Relaxed surfaces of CsGe6Te24Nb24 (P2/m)

Miller indices refer to the conventional cell with roughly a = 10.4 Å, b = 4.9 Å, c = 28.9 Å, beta = 90.1°. A slab's termination, or an adsorbate's site, needn't be the most stable one. Unless it was free, the lattice is the bulk crystal's, which may come from another functional.

A (010) slab (3 Cs, 18 Ge, 72 Nb and 72 Te atoms), relaxed in r2SCAN+rVV10 with the first 55 atoms held:
165
Lattice="10.5225 0 0 -0.1114 28.8354 0 0 0 29.8178" pbc="T T F"
Ge 5.201 5.158 13.077
Ge -0.056 14.418 13.077
Ge 5.21 23.677 13.077
Te 7.108 1.658 14.298
Nb 4.53 2.89 14.298
Te 1.688 3.228 14.298
Nb 7.461 4.488 14.298
Nb 2.927 5.81 14.298
Te 8.709 7.041 14.298
Nb 5.883 7.404 14.298
Te 3.327 8.611 14.298
Te 8.59 10.958 14.298
Nb 0.625 12.163 14.298
Te 3.454 12.515 14.298
Nb 8.198 13.762 14.298
Nb 2.214 15.074 14.298
Te 6.957 16.321 14.298
Nb 9.786 16.673 14.298
Te 1.821 17.878 14.298
Te 7.084 20.225 14.298
Nb 4.529 21.431 14.298
Te 1.703 21.794 14.298
Nb 7.484 23.025 14.298
Nb 2.95 24.347 14.298
Te 8.723 25.607 14.298
Nb 5.881 25.946 14.298
Te 3.303 27.178 14.298
Ge 5.201 5.158 15.519
Ge -0.056 14.418 15.52
Ge 5.21 23.677 15.519
Cs 0 0 16.741
Te 4.045 1.378 16.741
Nb 6.317 3.09 16.741
Nb 3.13 4.048 16.741
Te 8.997 4.003 16.741
Te 1.407 6.314 16.741
Nb 7.281 6.284 16.741
Nb 4.083 7.221 16.741
Te 6.316 8.958 16.741
Te 1.052 10.607 16.741
Nb 9.348 12.351 16.741
Nb 2.02 13.282 16.741
Te 6.677 13.275 16.741
Te 3.734 15.561 16.741
Nb 8.391 15.553 16.741
Nb 1.063 16.484 16.741
Te 9.359 18.229 16.741
Te 4.095 19.878 16.741
Nb 6.328 21.614 16.741
Te 9.004 22.521 16.741
Nb 3.131 22.551 16.741
Te 1.414 24.833 16.741
Nb 7.282 24.787 16.741
Nb 4.095 25.746 16.741
Te 6.366 27.457 16.741
Ge 5.214 5.121 8.098
Ge -0.056 14.418 8.115
Ge 5.197 23.715 8.098
Te 1.761 3.247 9.439
Te 3.369 8.547 9.408
Te 8.629 10.991 9.426
Te 1.782 17.844 9.426
Te 7.042 20.288 9.408
Te 8.65 25.588 9.439
Te 7.098 1.689 9.451
Nb 4.576 2.932 9.483
Nb 7.411 4.494 9.476
Nb 3.008 5.771 9.475
Te 8.687 6.989 9.465
Nb 5.889 7.316 9.454
Nb 0.624 12.23 9.473
Te 3.425 12.563 9.47
Nb 8.262 13.77 9.489
Nb 2.149 15.066 9.489
Te 6.986 16.273 9.47
Nb 9.787 16.605 9.473
Nb 4.522 21.519 9.454
Te 1.725 21.846 9.465
Nb 7.403 23.064 9.475
Nb 3 24.341 9.476
Nb 5.836 25.904 9.483
Te 3.313 27.147 9.451
Ge 5.21 5.147 10.657
Ge -0.056 14.418 10.662
Ge 5.201 23.689 10.657
Cs 0 0 11.265
Te 4.059 1.37 11.829
Nb 6.315 3.083 11.84
Nb 3.142 4.033 11.833
Te 8.994 3.997 11.823
Te 1.422 6.294 11.806
Nb 7.283 6.26 11.833
Nb 4.086 7.21 11.826
Te 6.321 8.927 11.799
Te 1.061 10.627 11.816
Nb 9.351 12.346 11.836
Nb 2.02 13.294 11.837
Te 6.687 13.266 11.825
Nb 8.391 15.542 11.837
Te 3.724 15.569 11.825
Nb 1.06 16.49 11.836
Te 9.35 18.209 11.816
Te 4.09 19.909 11.799
Nb 6.325 21.625 11.826
Te 8.989 22.541 11.806
Nb 3.129 22.575 11.833
Te 1.417 24.838 11.823
Nb 7.269 24.802 11.833
Nb 4.096 25.753 11.84
Te 6.352 27.465 11.829
Ge 5.203 5.151 18.036
Ge -0.056 14.418 18.037
Ge 5.208 23.684 18.036
Te 7.08 1.548 19.083
Te 1.591 3.245 19.075
Te 8.792 7.008 19.101
Te 3.331 8.698 19.087
Te 8.585 10.87 19.083
Te 3.531 12.523 19.083
Te 6.88 16.313 19.083
Te 1.827 17.965 19.083
Te 7.08 20.137 19.087
Te 1.62 21.828 19.101
Te 8.82 25.59 19.075
Te 3.331 27.288 19.083
Nb 4.503 2.938 19.194
Nb 7.4 4.445 19.209
Nb 2.985 5.822 19.195
Nb 5.898 7.342 19.21
Nb 0.635 12.208 19.192
Nb 8.251 13.744 19.195
Nb 2.161 15.092 19.195
Nb 9.776 16.628 19.192
Nb 4.513 21.494 19.21
Nb 7.426 23.014 19.195
Nb 3.011 24.391 19.209
Nb 5.908 25.898 19.194
Ge 5.195 5.138 20.835
Ge -0.056 14.418 20.833
Ge 5.217 23.697 20.835
Cs 0 0 21.223
Nb 6.281 2.926 21.341
Nb 2.988 4.031 21.33
Nb 7.4 6.251 21.339
Nb 4.066 7.334 21.333
Nb 9.342 12.226 21.333
Nb 2.141 13.278 21.326
Nb 8.27 15.557 21.326
Nb 1.069 16.609 21.333
Nb 6.345 21.501 21.333
Nb 3.011 22.585 21.339
Nb 7.423 24.804 21.33
Nb 4.131 25.91 21.341
Te 3.957 1.512 21.913
Te 8.807 3.909 21.897
Te 1.56 6.32 21.883
Te 6.378 8.759 21.89
Te 1.111 10.773 21.888
Te 6.848 13.257 21.893
Te 3.564 15.578 21.893
Te 9.3 18.062 21.888
Te 4.033 20.077 21.89
Te 8.851 22.515 21.883
Te 1.604 24.927 21.897
Te 6.454 27.324 21.913

A (112) slab (3 Cs, 18 Ge, 72 Nb and 72 Te atoms), relaxed in r2SCAN+rVV10 with the first 100 atoms held:
165
Lattice="11.6018 0 0 4.0152 30.1809 0 0 0 32.2088" pbc="T T F"
Te 8.82 10.055 12.424
Ge 4.203 3.954 12.525
Nb 7.797 21.172 12.543
Nb 3.079 1.543 12.643
Nb 6.603 5.098 12.635
Nb 1.832 12.439 12.584
Te 10.998 25.344 12.568
Te 8.16 2.705 12.652
Te 10.547 17.561 12.763
Nb 1.626 4.533 12.86
Te 14.175 21.265 12.852
Nb 5.772 25.397 12.864
Te 5.728 7.773 13.036
Nb 8.464 12.783 13.094
Ge 11.037 13.455 13.143
Nb 12.566 15.617 13.144
Te 5.418 0.046 13.317
Te 7.339 15.382 13.35
Te 1.989 7.159 13.848
Nb 11.139 10.889 13.809
Ge 6.269 22.955 13.761
Te 3.387 14.403 13.947
Nb 5.136 20.567 13.882
Te 10.225 21.706 13.888
Nb 8.662 24.085 13.864
Nb 3.705 23.549 14.108
Te 5.626 29.686 14.119
Nb 5.738 2.706 14.294
Te 7.832 26.75 14.284
Nb 0.78 2.17 14.538
Te 10.82 4.549 14.514
Nb 4.306 5.688 14.52
Te 6.056 11.853 14.456
Ge 3.174 3.3 14.641
Nb 9.905 15.367 14.593
Te 7.454 19.096 14.554
Te 2.104 10.873 15.052
Te 4.025 26.21 15.086
Nb 8.478 10.638 15.258
Ge 10.008 12.801 15.26
Nb 12.58 13.472 15.308
Te 3.714 18.483 15.366
Nb 3.671 0.858 15.538
Nb 7.817 21.723 15.542
Te 6.869 4.99 15.55
Te 10.498 8.694 15.639
Te 10.046 0.912 15.834
Nb 7.611 13.816 15.818
Nb 2.839 21.157 15.768
Te 12.884 23.55 15.75
Nb 6.363 24.712 15.759
Nb 1.645 5.083 15.859
Ge 5.24 22.301 15.878
Te 12.224 16.2 15.978
Cs 11.501 27.564 16.318
Te 6.762 8.747 16.659
Ge 2.145 2.646 16.759
Nb 11.376 11.13 16.818
Nb 5.739 19.864 16.777
Te 8.94 24.035 16.803
Nb 1.021 0.235 16.877
Te 6.102 1.397 16.886
Nb 4.545 3.79 16.869
Te 8.489 16.252 16.998
Nb 11.17 3.224 17.095
Te 12.117 19.957 17.087
Nb 3.714 24.089 17.099
Te 3.67 6.464 17.27
Nb 6.406 11.474 17.329
Ge 8.979 12.146 17.377
Nb 10.508 14.309 17.379
Te 5.281 14.074 17.585
Te 7.375 28.918 17.551
Nb 9.081 9.58 18.044
Ge 4.21 21.647 17.996
Te 11.532 5.85 18.082
Nb 3.078 19.258 18.117
Te 8.166 20.397 18.122
Nb 6.604 22.777 18.098
Te 12.931 13.094 18.181
Nb 13.248 22.241 18.342
Te 15.169 28.378 18.353
Nb 3.68 1.398 18.529
Te 5.774 25.442 18.518
Te 8.762 3.241 18.749
Te 3.997 10.544 18.69
Nb 10.324 0.862 18.773
Nb 2.248 4.38 18.754
Nb 7.847 14.058 18.827
Te 5.396 17.788 18.789
Ge 1.116 1.992 18.875
Te 11.648 9.565 19.286
Te 13.569 24.901 19.32
Nb 6.42 9.329 19.492
Ge 7.95 11.492 19.494
Nb 10.522 12.164 19.542
Te 13.258 17.174 19.601
Te 4.811 3.682 19.784
Nb 5.759 20.414 19.776
Nb 5.628 29.73 19.772
Te 11.072 11.518 8.01
Te 4.926 22.693 8.467
Te 9.652 16.602 8.865
Nb 10.329 13.943 9.075
Nb 13.09 11.994 9.817
Te 3.732 0.855 9.948
Nb 7.068 21.686 9.869
Te 9.625 20.678 10.053
Nb 5.57 24.807 10.11
Ge 5.312 4.657 10.345
Te 1.312 5.814 10.335
Te 8.003 13.117 10.279
Nb 2.892 3.496 10.391
Te 4.134 12.309 10.545
Nb 11.817 16.642 10.557
Ge 12.223 14.176 10.725
Te 6.267 27.43 10.651
Nb 10.566 11.973 11.051
Te 5.732 19.689 11.189
Nb 2.995 14.699 11.303
Te 2.726 17.436 11.339
Ge 7.459 23.692 11.337
Nb 5.709 2.224 11.386
Te 12.558 9.897 11.498
Te 0.55 2.26 11.565
Nb 9.712 15.068 11.579
Nb 4.961 22.486 11.563
Nb 9.854 22.983 11.554
Te 14.83 24.843 11.566
Nb 3.722 6.338 11.699
Nb 8.359 25.984 11.762
Cs 14.17 28.876 12.207
Te 8.439 7.406 19.803
Nb 5.613 12.462 19.967
Nb 12.474 19.859 19.951
Te 10.902 22.217 19.973
Nb 4.279 23.379 20.014
Nb 11.231 3.721 20.115
Ge 3.193 20.982 20.076
Te 10.132 14.865 20.274
Cs 8.843 26.223 20.423
Te 12.039 29.769 20.376
Nb 9.283 9.83 20.94
Nb 3.684 18.612 20.944
Nb 14.693 29.12 20.899
Te 4.178 0.085 21.051
Nb 9.179 2.009 21.114
Nb 2.451 2.441 21.069
Te 6.836 22.689 21.066
Te 6.428 14.861 21.182
Ge 11.554 1.234 21.311
Nb 13.324 22.72 21.276
Te 1.706 5.246 21.448
Nb 8.441 12.928 21.536
Ge 6.864 10.774 21.666
Te 5.183 27.675 21.982
Nb 4.499 21.449 22.247
Te 10.841 11.719 22.338
Te 6.092 19.137 22.294
Ge 13.705 20.29 22.288
Nb 1.85 0.125 22.525
Te 9.443 4.294 22.615
Te 3.68 24.098 22.71
Nb 11.981 3.24 22.778
Te 2.521 2.226 24.172

A (11-1) slab (3 Cs, 18 Ge, 72 Nb and 72 Te atoms), relaxed in r2SCAN+rVV10 with the first 90 atoms held:
165
Lattice="11.6018 0 0 -2.1591 29.1669 0 0 0 31.988" pbc="T T F"
Nb 3.671 4.121 12.456
Nb -0.403 27.045 12.506
Te -0.07 9.723 12.572
Nb 8.45 17.697 12.636
Nb -1.277 23.826 12.585
Te 10.046 4.298 12.698
Ge 2.145 6.262 12.776
Nb -0.432 6.929 12.826
Te 3.222 17.575 12.924
Te 1.658 28.881 13.194
Te 6.102 5.193 13.435
Te -0.402 21.244 13.388
Te 8.44 11.885 13.515
Nb 9.318 14.592 13.516
Ge 6.92 15.75 13.576
Nb 2.248 8.692 13.817
Nb 4.348 15.124 13.825
Nb 1.021 4.143 13.933
Te -0.729 16.953 13.887
Nb 5.789 18.102 14.049
Nb 2.488 26.299 13.977
Nb 1.623 23.102 14.057
Te 9.452 28.744 14.152
Te 8.762 7.664 14.308
Te 8.001 23.32 14.295
Te 4.704 12.377 14.41
Ge 0.094 25.237 14.377
Nb 9.132 25.923 14.43
Cs 7.486 1.333 14.672
Nb 3.68 5.909 14.913
Te 8.108 19.456 14.933
Ge 1.116 6.595 14.966
Te 4.811 8.512 15.048
Te 4.05 24.168 15.035
Te 3.36 3.089 15.191
Nb -0.413 8.73 15.286
Nb 7.023 13.73 15.294
Nb 10.324 5.533 15.366
Nb 0.189 27.689 15.411
Te 1.939 14.879 15.456
Nb 8.464 16.708 15.518
Nb -1.038 23.14 15.526
Ge 5.891 16.083 15.767
Nb 3.494 17.24 15.827
Te 4.372 19.947 15.828
Te 6.71 26.639 15.909
Te 1.612 10.588 15.955
Te 11.154 2.951 16.149
Te 9.589 14.257 16.419
Nb 1.642 24.903 16.517
Ge -0.934 25.57 16.567
Te 2.766 27.534 16.645
Nb 4.362 14.135 16.707
Nb 1.613 4.787 16.837
Nb 2.487 8.006 16.758
Te 1.28 22.109 16.771
Nb 9.141 27.711 16.887
Te 9.474 10.389 16.953
Nb 6.392 18.363 17.017
Nb 8.267 24.492 16.966
Te 7.988 4.964 17.08
Ge 0.087 6.928 17.158
Nb 9.112 7.595 17.208
Te 1.164 18.241 17.305
Te 1.759 0.38 17.576
Te 4.044 5.859 17.816
Te 9.142 21.91 17.77
Te 6.381 12.552 17.896
Nb 7.26 15.258 17.897
Ge 4.862 16.416 17.958
Nb 0.19 9.358 18.199
Nb 2.29 15.79 18.207
Nb 10.565 4.809 18.314
Te 8.814 17.619 18.269
Nb 3.731 18.769 18.431
Nb -0.435 23.768 18.438
Nb 0.43 26.966 18.359
Te 9.553 0.243 18.533
Te 6.704 8.331 18.69
Te 5.943 23.986 18.676
Te 2.646 13.043 18.792
Ge 9.638 25.904 18.759
Nb 7.074 26.589 18.812
Cs 5.427 1.999 19.053
Nb 1.622 6.575 19.294
Ge 10.66 7.261 19.348
Te 6.05 20.122 19.314
Te 2.753 9.178 19.43
Te 1.992 24.834 19.416
Te 1.302 3.755 19.573
Te 2.143 8.871 7.972
Te 0.702 3.659 8.199
Te 5.553 16.86 8.385
Nb 1.41 6.312 8.675
Te 0.079 27.954 9.607
Nb 4.185 8.163 9.686
Te 6.93 11.86 9.713
Nb 6.199 14.514 9.672
Te -1.322 22.749 9.682
Nb 2.935 3.405 9.822
Nb 7.716 17.603 9.919
Te 10.696 6.976 9.991
Ge 3.326 5.853 10.23
Te -1.339 18.613 10.241
Nb -0.625 25.343 10.273
Cs 10.257 0.579 10.396
Te 6.82 7.699 10.375
Te 5.457 2.464 10.51
Nb 5.681 5.227 10.77
Nb 1.658 7.995 10.903
Nb 0.831 4.864 11.004
Nb 8.977 13.046 11.133
Te 3.885 14.238 11.124
Ge 8.102 15.396 11.068
Nb 2.146 27.097 11.238
Nb 0.854 22.446 11.333
Nb -1.126 16.114 11.367
Nb 5.603 16.575 11.478
Te 6.392 19.384 11.532
Te 8.639 25.985 11.588
Te 3.642 9.993 11.652
Te 0.019 13.636 11.676
Te 1.603 2.213 11.905
Ge 1.248 24.854 11.885
Te 3.37 21.56 11.976
Te 4.8 26.754 11.98
Nb 4.488 7.3 12.336
Nb 6.43 13.536 12.302
Nb 3.64 24.259 12.37
Nb 9.17 9.341 19.617
Nb 8.315 6.274 19.684
Nb 4.958 14.398 19.691
Te -0.036 15.557 19.822
Nb -1.886 28.346 19.816
Nb 6.396 17.38 19.907
Nb 8.485 23.807 19.925
Ge 3.843 16.746 20.114
Nb 1.526 17.875 20.156
Te 2.365 20.556 20.18
Te -0.442 11.214 20.28
Te 4.722 27.328 20.269
Te 9.081 3.701 20.504
Te 7.503 14.938 20.816
Nb -0.445 25.55 20.913
Ge 8.609 26.229 20.917
Nb 0.402 8.646 21.039
Nb 2.385 14.834 21.034
Nb 11.165 5.499 21.137
Te 0.663 28.155 21.063
Te -0.827 22.762 21.205
Nb 7.158 28.333 21.234
Nb 4.362 18.954 21.338
Nb 6.275 25.199 21.287
Ge 9.591 7.617 21.619
Te 11.318 0.979 21.954
Te 1.963 6.563 22.121
Te 7.068 22.642 22.111
Te 4.366 13.245 22.222
Nb 5.176 15.947 22.18
Ge 2.774 17.093 22.396
Te 6.765 18.239 22.59
Nb -1.662 27.558 22.68
Nb 9.085 24.493 22.757
Ge 7.515 26.589 23.21
Te -0.084 25.501 23.738

A (012) slab (3 Cs, 18 Ge, 72 Nb and 72 Te atoms), relaxed in r2SCAN+rVV10 with the first 83 atoms held:
165
Lattice="10.5225 0 0 -0.1114 30.4466 0 0 0 31.9357" pbc="T T F"
Nb 2.95 23.843 12.488
Nb 6.317 1.358 12.606
Te 8.59 9.594 12.818
Ge 10.467 13.263 12.772
Te 9.359 17.264 12.838
Te 8.997 2.222 12.899
Nb 3.13 2.265 12.914
Te 8.723 25.036 12.892
Nb 5.881 25.357 13.001
Nb 0.625 10.735 13.205
Te 3.454 11.068 13.318
Te 4.095 18.826 13.367
Ge 5.21 22.817 13.429
Te 3.303 26.524 13.396
Te 1.407 4.412 13.641
Nb 7.281 4.383 13.632
Nb 8.198 12.249 13.718
Nb 4.083 5.271 13.933
Nb 6.328 20.47 13.925
Nb 2.214 13.492 14.139
Te 9.004 21.329 14.216
Nb 3.131 21.358 14.225
Ge 5.201 2.924 14.428
Te 6.316 6.915 14.49
Te 6.957 14.673 14.539
Te 6.997 29.664 14.461
Nb 9.786 15.006 14.652
Nb 4.53 0.384 14.856
Nb 7.282 23.476 14.943
Te 1.688 0.705 14.965
Te 1.052 8.477 15.019
Te 1.821 16.147 15.039
Te 1.414 23.519 14.958
Ge 10.467 12.478 15.085
Nb 4.095 24.383 15.251
Nb 7.461 1.898 15.369
Nb 9.348 10.129 15.579
Ge 5.21 22.032 15.744
Nb 2.927 3.15 15.793
Te 7.084 18.37 15.792
Te 6.366 26.004 15.8
Nb 2.02 11.011 15.878
Te 6.677 11.004 15.876
Te 8.709 4.316 16.189
Nb 4.529 19.513 16.18
Cs 10.411 27.31 16.242
Nb 5.883 4.66 16.305
Te 1.703 19.857 16.296
Te 3.734 13.169 16.609
Nb 8.391 13.162 16.607
Ge 5.201 2.141 16.741
Te 3.327 5.802 16.693
Nb 7.484 21.023 16.691
Te 3.934 28.615 16.685
Nb 1.063 14.044 16.906
Nb 2.95 22.275 17.116
Nb 6.205 30.236 17.234
Te 8.59 8.025 17.446
Ge 10.467 11.694 17.4
Nb 3.13 0.697 17.542
Te 8.997 0.654 17.527
Te 9.359 15.696 17.466
Te 8.723 23.468 17.52
Nb 5.881 23.789 17.629
Nb 0.625 9.166 17.833
Te 3.454 9.5 17.946
Te 4.095 17.258 17.995
Te 3.303 24.955 18.024
Ge 5.21 21.248 18.057
Te 1.407 2.843 18.269
Nb 7.281 2.814 18.26
Nb 8.198 10.681 18.346
Nb 4.083 3.702 18.56
Nb 6.328 18.902 18.552
Nb 2.214 11.923 18.767
Te 9.004 19.761 18.844
Nb 3.131 19.79 18.853
Ge 5.201 1.356 19.056
Te 6.316 5.346 19.118
Te 6.997 28.095 19.089
Te 6.957 13.104 19.167
Nb 9.786 13.438 19.28
Nb 4.418 29.262 19.484
Te 8.705 11.323 7.96
Te 3.343 12.775 8.497
Ge 5.22 24.45 8.728
Nb 0.683 12.088 8.835
Te 4.101 20.464 8.779
Nb 8.113 13.623 9.353
Nb 6.293 22.107 9.361
Te 6.983 0.946 9.648
Te 7.057 16.158 9.599
Te 8.973 22.887 9.634
Nb 3.204 22.965 9.675
Nb 2.309 14.972 9.799
Te 1.699 17.644 10.023
Te 1.802 2.448 10.139
Ge -0.051 14.134 10.088
Nb 9.722 16.515 10.261
Nb 7.259 24.966 10.365
Te 1.497 25.109 10.369
Nb 4.479 1.782 10.49
Te 1.095 9.94 10.48
Nb 4.163 25.911 10.687
Nb 7.502 3.339 10.949
Nb 9.387 11.721 10.962
Te 7.094 19.965 11.102
Te 8.607 5.845 11.204
Ge 5.21 23.608 11.153
Te 6.415 27.51 11.188
Te 6.611 12.487 11.339
Nb 1.982 12.598 11.274
Nb 2.877 4.665 11.4
Nb 4.536 21.095 11.522
Te 1.724 21.448 11.628
Cs 10.08 29.273 11.609
Te 3.476 7.325 11.664
Ge 5.197 3.809 11.8
Nb 5.969 6.198 11.914
Nb 8.427 14.67 11.955
Nb 7.479 22.606 12.045
Te 3.803 14.735 12.083
Te 3.898 30.074 12.121
Nb 1.041 15.558 12.235
Te 1.324 21.978 19.457
Te 1.03 6.956 19.592
Nb 7.214 21.891 19.588
Te 1.592 29.612 19.65
Ge 10.465 10.915 19.674
Te 1.83 14.553 19.72
Nb 4.114 22.77 19.863
Nb 7.455 0.297 20.009
Nb 9.372 8.625 20.144
Nb 1.956 9.479 20.423
Te 6.721 9.454 20.445
Te 6.386 24.544 20.375
Nb 2.946 1.589 20.453
Nb 4.433 17.963 20.569
Ge 5.173 20.342 20.713
Te 8.711 2.692 20.838
Te 6.928 16.832 20.822
Cs 0.22 25.335 20.896
Nb 5.903 3.074 20.954
Nb 8.44 11.577 21.132
Nb 7.507 19.498 21.077
Te 3.666 11.582 21.19
Te 1.773 18.324 21.229
Ge 5.207 0.568 21.336
Te 3.883 27.116 21.305
Te 3.353 4.226 21.384
Nb 1.012 12.421 21.456
Nb 2.825 20.857 21.463
Nb 6.141 28.707 21.804
Te 9.352 14.077 22.029
Nb 5.893 22.384 21.998
Ge 10.455 10.08 22.081
Te 8.815 29.487 22.118
Nb 3.061 29.663 22.142
Te 8.57 21.717 22.35
Nb 7.234 1.194 22.807
Te 3.372 23.23 22.794
Te 1.482 1.31 22.883
Nb 4.169 2.097 23.129
Te 6.383 3.725 23.681
Ge 5.105 30.183 23.767
